Relaxed surfaces of Rb2Sn2O3 (Pmmn)

Miller indices refer to the conventional cell with roughly a = 6.1 Å, b = 8.7 Å, c = 6.1 Å. A slab's termination, or an adsorbate's site, needn't be the most stable one. Unless it was free, the lattice is the bulk crystal's, which may come from another functional.

A (001) slab (12 O, 8 Rb and 8 Sn atoms), relaxed in r2SCAN:
28
Lattice="6.1029 0 0 0 8.6694 0 0 0 25.2264" pbc="T T F"
Rb 3.051 4.335 8.038
Rb 3.051 0 8.089
Sn 0 2.031 8.139
Sn 0 6.639 8.139
O 0 0 8.161
O 1.544 2.223 9.498
O 4.559 2.223 9.498
O 1.544 6.447 9.498
O 4.559 6.447 9.498
Sn 3.051 2.3 10.89
Sn 3.051 6.369 10.89
Rb 0 4.335 11
Rb 0 0 11.066
O 3.051 4.335 11.133
O 0 0 14.093
Rb 3.051 0 14.227
Rb 3.051 4.335 14.161
Sn 0 2.034 14.336
Sn 0 6.635 14.336
O 1.508 2.112 15.729
O 4.595 2.112 15.729
O 1.508 6.557 15.729
O 4.595 6.557 15.729
Sn 3.051 2.304 17.087
Rb 0 4.335 17.137
O 3.051 4.335 17.066
Sn 3.051 6.365 17.087
Rb 0 0 17.188
